Relaxed structures: Ag3Sn with Au on 4 of 18 Ag sites and Ga on 1 of 6 Sn sites

The cell and atoms relaxed within their starting symmetry. The learned potential PET-MAD chose the sites of any additives.

The crystal (Ag14Au4GaSn5), relaxed in r2SCAN:
24
Lattice="7.0916 -0.0181 0.0336 3.2409 6.8749 -0.0251 0.6135 1.512 9.1081" pbc="T T T"
Ag 4.557 5.015 0.289
Ag 2.276 3.141 0.501
Sn 6.458 2.839 1.104
Ag 4.121 1.004 1.28
Ag 1.314 0.679 1.819
Sn 9.297 5.694 2.037
Au 6.44 5.461 2.583
Ag 4.12 3.52 2.76
Ag 8.435 3.124 3.339
Au 6.005 1.328 3.583
Ga 3.27 1.015 4.106
Ag 4.174 6.128 4.25
Ag 8.429 5.702 4.835
Sn 6.068 3.902 5.032
Au 3.22 3.509 5.513
Ag 0.927 1.732 5.761
Ag 5.188 1.387 6.374
Au 6.146 6.463 6.5
Sn 3.282 6.099 7.053
Ag 8.012 4.267 7.331
Ag 5.193 3.951 7.9
Sn 2.87 2.104 8.051
Ag 7.047 1.803 8.619
Ag 8.019 6.809 8.83
